Relaxed surfaces of YPd5Te (P4/mmm)

Miller indices refer to the conventional cell with roughly a = 4.2 Å, c = 7.5 Å. A slab's termination, or an adsorbate's site, needn't be the most stable one. Unless it was free, the lattice is the bulk crystal's, which may come from another functional.

A (001) slab (20 Pd, 4 Te and 4 Y atoms), relaxed in r2SCAN:
28
Lattice="5.9217 0 0 0 5.9217 0 0 0 29.9321" pbc="T T F"
Te 2.961 0 7.953
Pd 1.393 1.568 9.323
Pd 4.529 1.568 9.323
Pd 1.393 4.354 9.323
Pd 4.529 4.354 9.323
Y 0 0 11.251
Pd 2.961 0 11.296
Y 2.961 2.961 11.251
Pd 0 2.961 11.361
Pd 1.524 1.437 13.328
Pd 4.398 1.437 13.328
Pd 1.524 4.485 13.328
Pd 4.398 4.485 13.328
Te 0 2.961 14.818
Te 2.961 0 15.114
Pd 1.437 1.524 16.604
Pd 4.485 1.524 16.604
Pd 1.437 4.398 16.604
Pd 4.485 4.398 16.604
Pd 2.961 0 18.571
Pd 0 2.961 18.636
Y 0 0 18.681
Y 2.961 2.961 18.681
Pd 1.568 1.393 20.609
Pd 4.354 1.393 20.609
Pd 1.568 4.529 20.609
Pd 4.354 4.529 20.609
Te 0 2.961 21.98

A (001) slab with H added as an adsorbate (1 H, 40 Pd, 8 Te and 8 Y atoms), relaxed in r2SCAN with the first 30 atoms held:
57
Lattice="5.9217 5.9217 0 -5.9217 5.9217 0 0 0 29.9321" pbc="T T F"
Te -2.961 5.922 6.703
Te 2.961 5.922 6.703
Pd -1.393 1.568 8.073
Pd 1.393 1.568 8.073
Pd -1.393 4.354 8.073
Pd 1.393 4.354 8.073
Pd -1.393 7.49 8.073
Pd 1.393 7.49 8.073
Pd -1.393 10.275 8.073
Pd 1.393 10.275 8.073
Y 0 0 10.001
Y -2.961 2.961 10.001
Y 2.961 2.961 10.001
Pd -2.961 5.922 10.046
Y 0 5.922 10.001
Pd 2.961 5.922 10.046
Pd 0 2.961 10.111
Pd 0 8.883 10.111
Pd -4.398 4.485 12.078
Pd -1.524 4.485 12.078
Pd 1.524 4.485 12.078
Pd 4.398 4.485 12.078
Pd -4.398 7.359 12.078
Pd -1.524 7.359 12.078
Pd 1.524 7.359 12.078
Pd 4.398 7.359 12.078
Te 0 2.961 13.568
Te 0 8.883 13.568
Te -2.961 5.922 13.864
Te 2.961 5.922 13.864
Pd 1.435 1.525 15.347
Pd -1.435 4.396 15.347
Pd -1.435 7.447 15.347
Pd 1.435 10.318 15.347
Pd -1.439 1.522 15.362
Pd 1.439 4.4 15.362
Pd 1.439 7.444 15.362
Pd -1.439 10.321 15.362
Pd -2.961 5.922 17.325
Pd 2.961 5.922 17.322
Y -2.961 2.986 17.423
Pd 0 2.961 17.372
Y -5.897 5.922 17.423
Y -0.025 5.922 17.423
Y -2.961 8.858 17.423
Pd 0 8.883 17.372
H 2.961 5.922 19.297
Pd -4.365 4.518 19.357
Pd -1.557 4.518 19.357
Pd 1.548 4.509 19.354
Pd 4.374 4.509 19.354
Pd -4.365 7.326 19.357
Pd -1.557 7.326 19.357
Pd 1.548 7.334 19.354
Pd 4.374 7.334 19.354
Te 0 2.961 20.775
Te 0 8.883 20.775

A (001) slab with H added as an adsorbate (1 H, 40 Pd, 8 Te and 8 Y atoms), relaxed in r2SCAN with the first 30 atoms held:
57
Lattice="5.9217 5.9217 0 -5.9217 5.9217 0 0 0 29.9321" pbc="T T F"
Te -2.961 5.922 6.703
Te 2.961 5.922 6.703
Pd -1.393 1.568 8.073
Pd 1.393 1.568 8.073
Pd -1.393 4.354 8.073
Pd 1.393 4.354 8.073
Pd -1.393 7.49 8.073
Pd 1.393 7.49 8.073
Pd -1.393 10.275 8.073
Pd 1.393 10.275 8.073
Y 0 0 10.001
Y -2.961 2.961 10.001
Y 2.961 2.961 10.001
Pd -2.961 5.922 10.046
Y 0 5.922 10.001
Pd 2.961 5.922 10.046
Pd 0 2.961 10.111
Pd 0 8.883 10.111
Pd -4.398 4.485 12.078
Pd -1.524 4.485 12.078
Pd 1.524 4.485 12.078
Pd 4.398 4.485 12.078
Pd -4.398 7.359 12.078
Pd -1.524 7.359 12.078
Pd 1.524 7.359 12.078
Pd 4.398 7.359 12.078
Te 0 2.961 13.568
Te 0 8.883 13.568
Te -2.961 5.922 13.864
Te 2.961 5.922 13.864
Pd -1.452 10.298 15.345
Pd 1.452 10.298 15.345
Pd -1.442 1.539 15.35
Pd 1.442 1.539 15.35
Pd -1.429 4.413 15.369
Pd 1.429 4.413 15.369
Pd -1.434 7.433 15.367
Pd 1.434 7.433 15.367
Pd -2.987 5.926 17.345
Pd 2.987 5.926 17.345
Y -2.952 2.96 17.427
Pd 0 2.971 17.386
Y 2.952 2.96 17.427
Pd 0 8.866 17.372
Y 0 11.824 17.361
Y 0 5.928 17.472
Pd -4.411 4.485 19.36
Pd -1.614 4.532 19.366
Pd 1.614 4.532 19.366
Pd 4.411 4.485 19.36
Pd -4.441 7.293 19.443
Pd -1.631 7.338 19.366
Pd 1.631 7.338 19.366
Pd 4.441 7.293 19.443
H 0 0.39 19.651
Te 0 3.102 20.8
Te 0 8.791 20.775

A (001) slab with CO added as an adsorbate (1 C, 1 O, 40 Pd, 8 Te and 8 Y atoms), relaxed in r2SCAN with the first 30 atoms held:
58
Lattice="5.9217 5.9217 0 -5.9217 5.9217 0 0 0 29.9321" pbc="T T F"
Te -2.961 5.922 6.703
Te 2.961 5.922 6.703
Pd -1.393 1.568 8.073
Pd 1.393 1.568 8.073
Pd -1.393 4.354 8.073
Pd 1.393 4.354 8.073
Pd -1.393 7.49 8.073
Pd 1.393 7.49 8.073
Pd -1.393 10.275 8.073
Pd 1.393 10.275 8.073
Y 0 0 10.001
Y -2.961 2.961 10.001
Y 2.961 2.961 10.001
Pd -2.961 5.922 10.046
Y 0 5.922 10.001
Pd 2.961 5.922 10.046
Pd 0 2.961 10.111
Pd 0 8.883 10.111
Pd -4.398 4.485 12.078
Pd -1.524 4.485 12.078
Pd 1.524 4.485 12.078
Pd 4.398 4.485 12.078
Pd -4.398 7.359 12.078
Pd -1.524 7.359 12.078
Pd 1.524 7.359 12.078
Pd 4.398 7.359 12.078
Te 0 2.961 13.568
Te 0 8.883 13.568
Te -2.961 5.922 13.864
Te 2.961 5.922 13.864
Pd -1.436 1.524 15.357
Pd 1.435 1.525 15.369
Pd -1.435 4.396 15.369
Pd 1.437 4.397 15.357
Pd -1.435 7.447 15.369
Pd 1.436 7.446 15.356
Pd -1.437 10.319 15.357
Pd 1.435 10.318 15.369
Pd -2.961 5.921 17.28
Pd 2.961 5.921 17.341
Pd 0 2.96 17.394
Y 2.961 2.988 17.414
Y 0.029 5.921 17.413
Y 5.894 5.921 17.414
Pd 0 8.882 17.395
Y 2.961 8.853 17.413
Pd -4.353 4.528 19.388
Pd -1.568 4.528 19.387
Pd 1.54 4.501 19.354
Pd 4.381 4.5 19.354
Pd -4.352 7.312 19.388
Pd -1.569 7.312 19.389
Pd 1.54 7.342 19.354
Pd 4.382 7.342 19.354
C -2.96 5.917 20.381
Te 0.001 2.959 20.815
Te 0 8.882 20.816
O -2.96 5.917 21.564
